Relaxed structures: Fm-3m Ag(111) on R-3c GaF3(0001)

6 cells of Ag(111) on 2 of GaF3(0001), with [1-21] along [11-20]; the film is strained by −3.4% and −3.4% in the plane and +2.9% along its normal. The learned potential PET-MAD placed the film on the substrate, for up to three pairs of terminations. DFT then relaxed up to 6 Å on each side of the interface, with the rest of the substrate held and the rest of the film rigid, and the same atoms of each slab alone.

The interface (Ag30F54Ga18), relaxed in r2SCAN+rVV10:
102
Lattice="-2.4146 4.1822 0 -7.2437 -4.1822 0 0 0 46.08" pbc="T T F"
F -2.761 1.756 6.875
Ga -2.942 1.624 8.577
F -4.866 1.696 9.036
F -6.285 -0.956 9.117
F -3.13 -0.043 9.324
F -1.159 1.669 9.315
F -3.103 3.182 9.581
Ga -7.276 -1.469 10.435
Ga -2.387 -1.306 10.473
F -6.594 -2.882 11.436
F -3.976 -1.255 11.466
F -4.171 1.428 11.542
F -8.738 -1.246 11.579
F -6.412 -0.147 11.576
F -1.612 -0.072 11.679
Ga -4.849 0.008 12.605
Ga -0.009 0.009 12.666
F -5.455 -1.404 13.713
F -8.13 0.139 13.737
F -3.324 0.142 13.729
F -5.721 1.26 13.727
F -0.863 1.294 13.749
F -3.064 2.785 13.736
Ga -4.829 -2.788 14.835
Ga -2.415 1.394 14.835
F -6.365 -2.66 15.934
F -3.95 -1.522 15.934
F -6.586 0 15.934
F -1.757 0 15.934
F -3.951 1.522 15.934
F -1.536 2.66 15.934
Ga -7.244 -1.394 17.033
Ga -2.415 -1.394 17.033
F -7.901 -2.788 18.132
F -5.708 -1.266 18.132
F -8.122 -0.128 18.132
F -3.293 -0.128 18.132
F -5.487 1.394 18.132
F -3.293 2.916 18.132
Ga -4.829 0 19.23
Ga 0 0 19.23
F -6.365 -2.916 20.329
F -4.172 -1.394 20.329
F -6.365 0.128 20.329
F -1.536 0.128 20.329
F -3.951 1.266 20.329
F -1.757 2.788 20.329
Ga -4.829 -2.788 21.428
Ga -2.415 1.394 21.428
F -8.101 -2.647 22.497
F -5.699 -1.49 22.497
F -7.908 0.012 22.52
F -3.043 -0.011 22.528
F -5.735 1.523 22.543
F -3.318 2.609 22.548
Ga -7.22 -1.384 23.578
Ga -2.443 -1.403 23.661
F -1.464 -0.104 24.645
F -6.485 -2.76 24.659
F -8.765 -1.305 24.663
F -4.001 -1.237 24.724
F -6.448 -0.14 24.773
F -4.27 1.366 24.759
Ga -9.548 0.038 25.709
Ga -4.943 -0.056 25.899
F -3.23 2.855 26.741
F -3.184 -0.007 26.779
F -0.817 1.355 26.765
F -8.282 -0.033 27.029
F -5.48 -1.367 27.078
F -5.443 1.238 27.132
Ga -2.453 1.443 27.615
Ag -5.704 -1.3 29.346
Ag -8.127 0.082 29.342
Ag -5.692 1.488 29.382
Ag -3.278 0.072 29.703
Ag -0.857 1.477 29.695
Ag -3.278 2.867 29.681
Ag -4.897 -2.696 31.757
Ag -7.283 -1.284 31.923
Ag -4.918 0.077 31.936
Ag -7.27 -4.106 31.986
Ag -2.485 -1.347 31.985
Ag -2.461 1.455 32.079
Ag -6.472 -2.751 34.376
Ag -4.057 -1.356 34.376
Ag -6.472 0.038 34.376
Ag -1.643 0.037 34.376
Ag -4.057 1.431 34.376
Ag -1.642 2.826 34.376
Ag -5.668 -1.353 36.787
Ag -8.083 0.041 36.787
Ag -3.254 0.041 36.787
Ag -5.668 1.435 36.787
Ag -0.839 1.435 36.787
Ag -3.254 2.829 36.787
Ag -4.863 -2.748 39.227
Ag -7.278 -1.354 39.227
Ag -2.449 -1.354 39.227
Ag -4.863 0.04 39.227
Ag -0.034 0.04 39.227
Ag -2.449 1.434 39.227

The strained slab of Fm-3m Ag(111) alone (Ag30), relaxed in r2SCAN+rVV10:
30
Lattice="-2.4146 4.1822 0 -7.2437 -4.1822 0 0 0 23.04" pbc="T T F"
Ag -5.707 -1.271 6.699
Ag -8.121 0.123 6.698
Ag -3.292 0.123 6.698
Ag -5.706 1.517 6.699
Ag -0.877 1.517 6.699
Ag -3.292 2.911 6.699
Ag -4.896 -2.674 9.111
Ag -7.311 -1.28 9.111
Ag -2.482 -1.279 9.111
Ag -4.896 0.115 9.111
Ag -0.067 0.115 9.111
Ag -2.482 1.509 9.111
Ag -6.494 -2.695 11.52
Ag -4.079 -1.301 11.52
Ag -6.494 0.093 11.52
Ag -1.665 0.093 11.52
Ag -4.079 1.487 11.52
Ag -1.665 2.881 11.52
Ag -5.691 -1.298 13.932
Ag -8.105 0.096 13.932
Ag -3.276 0.096 13.932
Ag -5.691 1.49 13.932
Ag -0.862 1.49 13.932
Ag -3.276 2.884 13.932
Ag -4.885 -2.693 16.371
Ag -7.3 -1.299 16.371
Ag -2.471 -1.299 16.371
Ag -4.885 0.095 16.371
Ag -0.056 0.095 16.371
Ag -2.471 1.489 16.371

The interface (Ag30F54Ga18), relaxed in r2SCAN+rVV10:
102
Lattice="-2.4146 4.1822 0 -7.2437 -4.1822 0 0 0 44.8" pbc="T T F"
F -2.35 1.768 6.575
F -6.231 1.09 6.783
F -6.627 -2.893 7.167
Ga -5.06 -2.871 7.966
Ga -2.309 1.433 8.238
F -3.035 -0.051 9.017
F -7.895 -0.137 9.127
F -3.34 2.666 9.133
F -5.657 -1.535 9.214
F -5.805 1.536 9.235
F -0.857 1.457 9.314
Ga -7.169 -1.378 10.314
Ga -4.891 2.735 10.263
F -1.539 -0.184 11.341
F -6.571 -2.794 11.404
F -8.748 -1.25 11.379
F -3.959 -1.239 11.394
F -6.358 -0.098 11.402
F -4.158 1.381 11.369
Ga -4.825 0.012 12.497
Ga -2.424 4.17 12.474
F -5.487 -1.394 13.577
F -8.122 0.128 13.577
F -3.293 0.128 13.577
F -5.708 1.266 13.577
F -0.879 1.266 13.577
F -3.072 2.788 13.577
Ga -4.829 -2.788 14.676
Ga -2.415 1.394 14.676
F -6.365 -2.66 15.775
F -3.95 -1.522 15.775
F -6.586 0 15.775
F -1.757 0 15.775
F -3.951 1.522 15.775
F -1.536 2.66 15.775
Ga -7.244 -1.394 16.873
Ga -2.415 -1.394 16.873
F -7.901 -2.788 17.972
F -5.708 -1.266 17.972
F -8.122 -0.128 17.972
F -3.293 -0.128 17.972
F -5.487 1.394 17.972
F -3.293 2.916 17.972
Ga -4.829 0 19.071
Ga 0 0 19.071
F -6.365 -2.916 20.17
F -4.172 -1.394 20.17
F -6.365 0.128 20.17
F -1.536 0.128 20.17
F -3.951 1.266 20.17
F -1.757 2.788 20.17
Ga -4.83 -2.772 21.247
Ga -2.414 1.377 21.278
F -8.095 -2.632 22.328
F -5.685 -1.464 22.325
F -7.917 0.03 22.334
F -3.029 -0.031 22.394
F -5.755 1.505 22.398
F -3.328 2.597 22.373
Ga -7.215 -1.335 23.401
Ga -4.852 2.725 23.51
F -6.493 -2.764 24.409
F -8.793 -1.308 24.448
F -1.49 -0.198 24.556
F -6.41 -0.131 24.617
F -3.906 -1.229 24.685
F -4.235 1.379 24.651
Ga -7.14 -4.098 25.464
Ga -4.92 -0.106 25.863
F -5.635 -1.728 26.64
F -0.932 0.929 26.708
F -8.382 -0.409 26.759
Ag -4.216 0.945 28.144
Ag -4.158 -1.839 28.578
Ag -1.82 -0.47 28.629
Ag -6.595 -0.419 28.642
Ag -6.615 -3.199 28.736
Ag -1.839 2.329 28.697
Ag -7.425 -1.823 31.041
Ag -4.997 -0.447 30.998
Ag -2.616 0.944 31.006
Ag -7.41 0.954 31.026
Ag -5.005 2.325 30.961
Ag -2.608 3.741 31.049
Ag -5.848 -1.787 33.434
Ag -8.262 -0.393 33.434
Ag -3.433 -0.393 33.434
Ag -5.848 1.001 33.434
Ag -1.018 1.001 33.434
Ag -3.433 2.395 33.434
Ag -6.65 -3.184 35.845
Ag -4.236 -1.79 35.845
Ag -6.65 -0.396 35.845
Ag -1.821 -0.396 35.845
Ag -4.236 0.998 35.845
Ag -1.821 2.392 35.845
Ag -7.456 -1.789 38.285
Ag -5.041 -0.395 38.285
Ag -7.456 0.999 38.285
Ag -2.627 0.999 38.285
Ag -5.041 2.393 38.285
Ag -2.627 3.787 38.285
